Relaxed structures from a DFT study of an N dangling bond (backed by two Si and one Ga) near the interface of Si3N4 on the polar faces of GaN

They can include metastable forms and reference structures, such as a clean host or a free molecule. Learned potentials proposed many of the starting structures, and made any amorphous part.

A reaction's end (Ga75H23N146Si50), relaxed in HSE06:
294
Lattice="11.4786 0 0 -0.4415 11.4701 0 -0.2932 -0.2245 23.9293" pbc="T T T"
H 7.245 10.302 0.023
N 10.161 1.231 0.447
N 0.028 6.629 0.538
N 9.182 4.403 0.684
N 6.994 1.965 0.814
N 3.839 2.714 0.836
N 0.762 3.566 0.834
N 6.131 4.981 0.759
N 2.166 8.858 0.834
N 10.538 9.636 0.789
N 4.304 11.088 0.777
N 1.686 0.433 0.859
N 3.056 5.777 0.881
N 8.305 7.358 0.927
N 5.265 8.079 0.897
N 7.417 10.403 1.011
Ga 8.738 2.499 1.253
Ga 10.134 7.84 1.349
Ga 9.231 10.972 1.319
Ga 6.529 0.271 1.449
Ga 0.403 1.681 1.36
Ga 5.691 3.173 1.407
Ga 10.95 4.875 1.412
Ga 4.754 6.262 1.413
Ga 1.78 7.03 1.362
Ga 0.84 10.182 1.392
Ga 3.376 0.902 1.452
Ga 2.582 4.083 1.463
Ga 7.845 5.562 1.454
Ga 3.917 9.338 1.492
Ga 6.999 8.615 1.561
N 0.355 1.744 3.337
N 8.798 2.506 3.27
N 10.967 4.834 3.334
N 1.692 7.092 3.348
N 10.106 7.848 3.311
N 9.22 10.939 3.299
N 6.534 0.196 3.402
N 3.477 0.948 3.403
N 5.655 3.262 3.367
N 2.57 4.002 3.406
N 7.875 5.55 3.375
N 4.818 6.318 3.383
N 3.91 9.365 3.411
N 0.815 10.123 3.364
N 7.003 8.614 3.464
Ga 1.683 0.453 3.982
Ga 10.092 1.238 3.99
Ga 7.013 1.997 3.955
Ga 3.903 2.735 4.024
Ga 0.803 3.511 3.994
Ga 9.211 4.269 3.977
Ga 6.103 5.031 4.018
Ga 3.025 5.809 3.974
Ga -0.051 6.603 4.01
Ga 8.351 7.335 4.014
Ga 2.123 8.862 4.019
Ga 10.53 9.648 3.975
Ga 7.456 10.428 4.007
Ga 5.23 8.084 4.056
Ga 4.345 11.158 4.055
N 7.009 1.988 5.928
N 0.81 3.514 5.949
N 9.214 4.276 5.928
N 3.025 5.809 5.94
N 10.528 9.649 5.934
N 1.689 0.459 5.956
N 10.093 1.225 5.954
N 3.905 2.743 5.973
N 6.116 5.034 5.96
N -0.064 6.585 5.955
N 8.342 7.344 5.954
N 5.228 8.097 5.99
N 2.133 8.876 5.967
N 7.455 10.415 5.958
N 4.344 11.16 5.998
Ga 6.561 0.21 6.596
Ga 3.448 0.967 6.617
Ga 0.381 1.734 6.615
Ga 8.764 2.494 6.582
Ga 5.676 3.245 6.589
Ga 2.582 4.028 6.587
Ga 10.978 4.793 6.58
Ga 7.885 5.553 6.562
Ga 4.786 6.301 6.596
Ga 1.714 7.086 6.588
Ga 10.103 7.876 6.593
Ga 7.005 8.625 6.574
Ga 3.896 9.372 6.61
Ga 0.811 10.152 6.612
Ga 9.216 10.913 6.607
N 8.761 2.498 8.537
N 5.67 3.238 8.541
N 2.589 4.027 8.542
N 10.988 4.799 8.529
N 7.881 5.565 8.499
N 4.793 6.292 8.544
N 1.72 7.09 8.531
N 10.108 7.899 8.539
N 6.999 8.628 8.519
N 6.549 0.197 8.559
N 3.449 0.968 8.573
N 0.392 1.735 8.59
N 3.895 9.358 8.55
N 0.82 10.149 8.582
N 9.215 10.912 8.568
Ga 9.207 4.302 9.127
Ga -0.052 6.604 9.132
Ga 8.335 7.353 9.118
Ga 5.237 8.084 9.14
Ga 10.09 1.231 9.187
Ga 6.995 1.98 9.188
Ga 3.899 2.754 9.209
Ga 0.841 3.534 9.207
Ga 6.13 5.018 9.156
Ga 3.019 5.805 9.195
Ga 2.137 8.86 9.216
Ga 7.443 10.399 9.184
Ga 4.321 11.143 9.176
Ga 1.709 0.443 9.269
Ga 10.547 9.671 9.265
N 8.344 7.373 11.033
N 10.077 1.249 11.136
N 9.203 4.338 11.053
N 6.146 4.983 11.108
N 3.014 5.813 11.142
N -0.056 6.639 11.053
N 5.251 8.048 11.078
N 4.28 11.092 11.113
N 6.997 1.962 11.156
N 3.897 2.761 11.166
N 0.845 3.573 11.185
N 2.151 8.834 11.176
N 7.428 10.396 11.157
N 1.715 0.434 11.253
N 10.554 9.724 11.276
Ga 10.964 4.876 11.646
Ga 6.476 0.159 11.723
Ga 8.777 2.563 11.704
Ga 7.875 5.62 11.717
Ga 4.805 6.252 11.707
Ga 10.092 7.892 11.723
Ga 7.002 8.584 11.706
Ga 0.378 1.773 11.776
Ga 5.668 3.217 11.773
Ga 1.677 7.054 11.818
Ga 3.935 9.28 11.752
Ga 9.138 10.994 11.829
Ga 3.49 0.966 11.854
Ga 2.612 4.065 11.915
Ga 0.931 10.105 11.992
H 0.294 1.769 13.331
H 0.043 0.129 13.384
H 3.735 1.119 13.442
H 10.878 10.875 13.434
N 6.086 0.015 13.554
N 8.936 2.944 13.557
N 10.799 5.19 13.585
N 8.093 5.772 13.633
N 5.019 6.086 13.604
N 10 7.815 13.625
N 6.984 8.268 13.595
N 1.402 7.119 13.742
N 4.062 8.663 13.746
N 2.941 4.275 13.8
N 5.564 3.127 13.868
N 8.986 0.002 13.958
H -0.013 4.53 14.009
N 1.577 9.793 13.983
H 6.534 3.374 14.094
Si 9.158 4.565 14.081
H 4.264 9.596 14.132
Si 8.405 7.413 14.152
Si 5.498 7.594 14.196
Si -0.218 6.83 14.265
Si 4.545 4.638 14.359
H 0.452 2.673 14.468
Si 2.388 8.322 14.491
H 9.261 10.964 14.514
Si 5.58 1.337 14.587
Si 6.931 11.188 14.633
Si 8.818 1.715 14.729
N 0.553 3.402 15.177
N 7.232 1.382 15.299
Si 2.174 3.91 15.276
Si 0.896 10.571 15.279
N 1.503 0.787 15.512
N 9.207 4.316 15.747
N 10.67 10.616 15.727
N 3.359 2.73 15.844
N 4.643 0.455 15.909
N 10.098 1.825 15.912
N 5.697 7.636 15.908
N 8.471 7.86 15.858
N 6.573 10.169 15.929
N -0.393 6.781 16.016
N 4.692 4.819 16.09
Si 10.613 3.45 16.181
N 2.81 8.027 16.18
Si -0.112 0.783 16.3
Si 3.006 1.169 16.28
H 9.045 5.102 16.36
N 1.946 5.251 16.41
Si 7.036 8.585 16.439
Si 9.806 7.582 16.904
Si 4.382 7.916 16.905
N 1.301 10.024 16.921
Si 5.262 10.859 16.924
Si 4.523 3.328 16.984
H 6.4 2.037 17.063
Si 3.441 5.387 17.209
Si 0.487 5.743 17.159
Si -0.349 10.188 17.337
N 4.25 9.563 17.533
N 11.062 4.207 17.621
Si 2.519 9.148 17.611
N 5.676 2.342 17.719
H 6.81 6.045 17.845
N 2.579 1.352 17.926
N -0.14 0.31 18.027
N 10.311 8.9 17.96
N 9.399 6.428 18.093
N 4.067 6.688 18.107
N 6.84 0.112 18.177
N 3.493 3.994 18.205
N 7.085 8.763 18.154
H 2.038 0.61 18.341
N 0.603 6.737 18.592
H 8.726 2.139 18.714
Si 7.929 5.986 18.8
Si 2.67 2.721 18.942
Si 7.365 10.355 18.881
N 9.648 2.203 19.132
Si 10.06 3.884 19.058
Si 5.896 1.27 19.153
N 8.354 4.421 19.343
N 2.112 8.834 19.343
Si 10.362 0.679 19.435
Si 10.566 6.508 19.379
N 8.974 10.666 19.507
Si 6.501 8.118 19.718
Si 10.104 9.288 19.653
Si 4.277 6.269 19.827
Si 1.602 7.255 19.942
N 4.976 -0.077 19.955
N 1.3 3.022 19.972
N 3.817 2.281 20.118
N 10.929 4.973 20.082
N 5.426 4.895 20.179
N 7.496 6.852 20.25
N 2.564 5.852 20.274
N 9.894 7.763 20.328
N 4.895 7.918 20.273
N 6.638 9.746 20.318
N 6.397 2.473 20.363
Si 7.108 4.04 20.438
N 2.138 0.31 20.508
Si 1.125 4.65 20.615
N -0.027 9.881 20.597
Si 1.719 10.054 20.581
Si 3.772 0.722 20.801
Si 4.895 3.355 20.756
Si 4.782 9.732 20.803
N 10.992 0.926 21.148
Si 1.132 1.593 21.057
H -0.381 10.696 21.111
Si 8.687 7.362 21.473
H 0.152 8.214 21.502
N 0.695 7.353 21.552
N 3.141 9.88 21.673
Si 7.262 10.084 21.916
N 8.371 0.27 22.157
N 7.362 4.294 22.175
N 0.772 4.822 22.323
N 8.195 8.733 22.324
N 4.516 3.625 22.413
N 9.541 6.017 22.364
N 5.531 10.142 22.401
H 7.568 0.812 22.493
N 4.073 0.932 22.475
Si 9.807 1.25 22.511
N 1.675 2.296 22.54
N 10.12 3.025 22.527
H 5.487 6.111 22.561
Si -0.171 6.226 22.643
Si 8.968 4.388 22.839
Si 5.784 4.714 22.937
Si 3.426 2.399 23.045
Si 0.378 3.345 23.042
Si 4.054 10.823 22.956
H 1.929 8.637 23.744
H 10.176 9.397 23.699
H 7.961 7.294 23.848
H 5.013 7.91 23.809

A reaction's end (Ga75H23N146Si50), relaxed in HSE06:
294
Lattice="11.4786 0 0 -0.4415 11.4701 0 -0.2932 -0.2245 23.9293" pbc="T T T"
H 7.245 10.302 0.022
N 10.16 1.23 0.447
N 0.028 6.629 0.538
N 9.182 4.403 0.684
N 6.993 1.965 0.814
N 3.838 2.714 0.836
N 0.761 3.565 0.834
N 6.13 4.98 0.759
N 2.166 8.858 0.833
N 10.537 9.636 0.788
N 4.304 11.088 0.776
N 1.685 0.432 0.858
N 3.056 5.777 0.88
N 8.304 7.357 0.927
N 5.265 8.079 0.896
N 7.417 10.402 1.01
Ga 8.738 2.499 1.253
Ga 10.133 7.84 1.348
Ga 9.23 10.971 1.319
Ga 6.529 0.27 1.449
Ga 0.403 1.681 1.36
Ga 5.691 3.173 1.406
Ga 10.95 4.875 1.412
Ga 4.753 6.262 1.413
Ga 1.78 7.03 1.361
Ga 0.84 10.182 1.391
Ga 3.376 0.901 1.452
Ga 2.582 4.083 1.463
Ga 7.844 5.562 1.453
Ga 3.916 9.338 1.492
Ga 6.999 8.615 1.56
N 0.354 1.743 3.336
N 8.797 2.506 3.269
N 10.966 4.833 3.333
N 1.691 7.091 3.347
N 10.105 7.847 3.31
N 9.219 10.939 3.298
N 6.533 0.196 3.402
N 3.476 0.948 3.402
N 5.654 3.262 3.367
N 2.57 4.001 3.405
N 7.875 5.55 3.374
N 4.817 6.318 3.383
N 3.91 9.365 3.41
N 0.814 10.123 3.364
N 7.003 8.614 3.463
Ga 1.683 0.453 3.981
Ga 10.091 1.238 3.99
Ga 7.012 1.997 3.954
Ga 3.902 2.734 4.024
Ga 0.802 3.511 3.993
Ga 9.21 4.269 3.977
Ga 6.103 5.03 4.018
Ga 3.025 5.808 3.973
Ga -0.052 6.602 4.01
Ga 8.351 7.334 4.013
Ga 2.123 8.862 4.019
Ga 10.53 9.647 3.974
Ga 7.456 10.428 4.006
Ga 5.229 8.084 4.056
Ga 4.344 11.158 4.054
N 7.009 1.988 5.928
N 0.81 3.514 5.949
N 9.214 4.276 5.928
N 3.024 5.809 5.939
N 10.528 9.648 5.934
N 1.689 0.459 5.955
N 10.093 1.225 5.953
N 3.905 2.743 5.973
N 6.116 5.033 5.959
N -0.064 6.585 5.954
N 8.342 7.343 5.953
N 5.228 8.097 5.989
N 2.132 8.876 5.966
N 7.455 10.415 5.958
N 4.344 11.16 5.997
Ga 6.56 0.21 6.596
Ga 3.448 0.966 6.616
Ga 0.381 1.734 6.615
Ga 8.763 2.494 6.582
Ga 5.675 3.244 6.589
Ga 2.582 4.027 6.587
Ga 10.977 4.793 6.58
Ga 7.884 5.553 6.561
Ga 4.785 6.301 6.596
Ga 1.714 7.086 6.587
Ga 10.103 7.876 6.592
Ga 7.005 8.625 6.574
Ga 3.896 9.372 6.61
Ga 0.811 10.152 6.612
Ga 9.216 10.913 6.606
N 8.761 2.498 8.536
N 5.67 3.238 8.541
N 2.588 4.026 8.542
N 10.988 4.798 8.528
N 7.881 5.564 8.499
N 4.793 6.291 8.543
N 1.719 7.09 8.53
N 10.107 7.899 8.538
N 6.999 8.628 8.518
N 3.895 9.358 8.55
N 6.549 0.196 8.559
N 3.449 0.968 8.572
N 0.392 1.735 8.589
N 0.82 10.148 8.582
N 9.215 10.911 8.567
Ga 9.207 4.301 9.126
Ga -0.053 6.604 9.132
Ga 8.335 7.353 9.118
Ga 5.237 8.084 9.14
Ga 10.09 1.231 9.186
Ga 6.995 1.98 9.187
Ga 3.899 2.754 9.209
Ga 0.84 3.534 9.207
Ga 6.13 5.018 9.156
Ga 3.018 5.805 9.195
Ga 2.136 8.86 9.216
Ga 7.442 10.398 9.184
Ga 4.321 11.142 9.175
Ga 1.708 0.443 9.269
Ga 10.547 9.67 9.265
N 8.343 7.373 11.033
N 10.077 1.248 11.136
N 9.203 4.337 11.053
N 6.145 4.983 11.107
N 3.014 5.812 11.141
N -0.056 6.638 11.053
N 5.251 8.048 11.078
N 4.28 11.092 11.113
N 6.996 1.961 11.156
N 3.897 2.76 11.166
N 0.845 3.572 11.185
N 2.151 8.833 11.176
N 7.428 10.395 11.157
N 1.715 0.434 11.253
N 10.554 9.723 11.275
Ga 10.963 4.876 11.646
Ga 6.476 0.159 11.722
Ga 8.776 2.563 11.704
Ga 7.875 5.62 11.717
Ga 4.805 6.252 11.707
Ga 10.091 7.892 11.723
Ga 7.002 8.584 11.706
Ga 0.378 1.773 11.776
Ga 5.668 3.217 11.773
Ga 1.677 7.054 11.817
Ga 3.935 9.279 11.752
Ga 9.138 10.994 11.828
Ga 3.49 0.966 11.854
Ga 2.612 4.064 11.915
Ga 0.931 10.104 11.991
H 0.295 1.77 13.33
H 0.044 0.129 13.382
H 3.734 1.118 13.442
H 10.879 10.874 13.434
N 6.086 0.015 13.554
N 8.935 2.944 13.557
N 10.799 5.19 13.584
N 8.092 5.771 13.633
N 5.018 6.086 13.603
N 9.999 7.815 13.625
N 6.984 8.268 13.595
N 1.401 7.119 13.741
N 4.062 8.663 13.745
N 2.94 4.274 13.799
N 5.564 3.126 13.868
N 8.986 0.001 13.958
H -0.013 4.53 14.009
N 1.576 9.793 13.982
H 6.533 3.374 14.094
Si 9.157 4.565 14.081
H 4.264 9.596 14.132
Si 8.405 7.412 14.151
Si 5.498 7.594 14.196
Si -0.219 6.83 14.265
Si 4.544 4.638 14.358
H 0.452 2.673 14.469
Si 2.388 8.322 14.49
H 9.261 10.964 14.514
Si 5.58 1.337 14.587
Si 6.931 11.188 14.633
Si 8.818 1.714 14.728
N 0.552 3.402 15.178
N 7.232 1.381 15.298
Si 2.173 3.91 15.276
Si 0.896 10.572 15.278
N 1.503 0.787 15.511
N 9.206 4.316 15.747
N 10.67 10.616 15.727
N 3.358 2.73 15.844
N 4.642 0.455 15.908
N 10.098 1.825 15.912
N 5.697 7.636 15.908
N 8.471 7.86 15.858
N 6.572 10.169 15.929
N -0.394 6.781 16.016
N 4.692 4.819 16.09
Si 10.612 3.45 16.181
N 2.809 8.028 16.18
Si -0.112 0.783 16.3
Si 3.005 1.169 16.28
H 9.045 5.103 16.36
N 1.946 5.251 16.41
Si 7.036 8.585 16.438
Si 9.806 7.581 16.904
Si 4.382 7.916 16.905
N 1.301 10.025 16.92
Si 5.262 10.859 16.924
Si 4.522 3.327 16.983
H 6.4 2.038 17.064
Si 3.441 5.387 17.209
Si 0.487 5.743 17.158
Si -0.349 10.188 17.337
N 4.249 9.563 17.533
N 11.061 4.207 17.621
Si 2.519 9.148 17.61
N 5.675 2.341 17.719
H 6.809 6.045 17.845
N 2.579 1.352 17.925
N -0.14 0.31 18.027
N 10.311 8.9 17.959
N 9.398 6.428 18.093
N 4.067 6.688 18.106
N 6.84 0.113 18.177
N 3.493 3.994 18.205
N 7.084 8.763 18.153
H 2.04 0.61 18.343
N 0.602 6.737 18.592
H 8.725 2.139 18.714
Si 7.929 5.986 18.8
Si 2.67 2.721 18.941
Si 7.364 10.355 18.88
N 9.648 2.203 19.132
Si 10.06 3.884 19.058
Si 5.895 1.27 19.152
N 8.354 4.421 19.343
N 2.111 8.834 19.343
Si 10.362 0.678 19.434
Si 10.566 6.508 19.379
N 8.974 10.666 19.506
Si 6.501 8.118 19.718
Si 10.103 9.288 19.653
Si 4.276 6.269 19.826
Si 1.602 7.255 19.941
N 4.975 -0.077 19.954
N 1.3 3.023 19.972
N 3.817 2.281 20.118
N 10.929 4.972 20.082
N 5.426 4.895 20.179
N 7.495 6.853 20.25
N 2.564 5.852 20.273
N 9.893 7.763 20.328
N 4.895 7.918 20.272
N 6.637 9.746 20.317
N 6.396 2.473 20.362
Si 7.108 4.04 20.438
N 2.138 0.31 20.507
Si 1.124 4.651 20.614
N -0.027 9.881 20.597
Si 1.718 10.054 20.581
Si 3.771 0.722 20.801
Si 4.895 3.355 20.756
Si 4.782 9.732 20.802
N 10.991 0.926 21.147
Si 1.131 1.593 21.056
H -0.381 10.696 21.111
Si 8.687 7.362 21.473
H 0.152 8.214 21.502
N 0.695 7.353 21.552
N 3.14 9.881 21.672
Si 7.261 10.084 21.915
N 8.37 0.271 22.156
N 7.361 4.294 22.174
N 0.771 4.822 22.323
N 8.195 8.733 22.323
N 4.516 3.625 22.413
N 9.541 6.017 22.364
N 5.53 10.142 22.401
H 7.568 0.813 22.491
N 4.073 0.932 22.475
Si 9.807 1.25 22.51
N 1.675 2.296 22.539
N 10.12 3.025 22.526
H 5.486 6.11 22.56
Si -0.172 6.226 22.642
Si 8.967 4.388 22.838
Si 5.784 4.714 22.937
Si 3.426 2.399 23.044
Si 0.377 3.345 23.042
Si 4.054 10.823 22.956
H 1.929 8.636 23.743
H 10.175 9.397 23.699
H 7.96 7.294 23.847
H 5.012 7.909 23.808
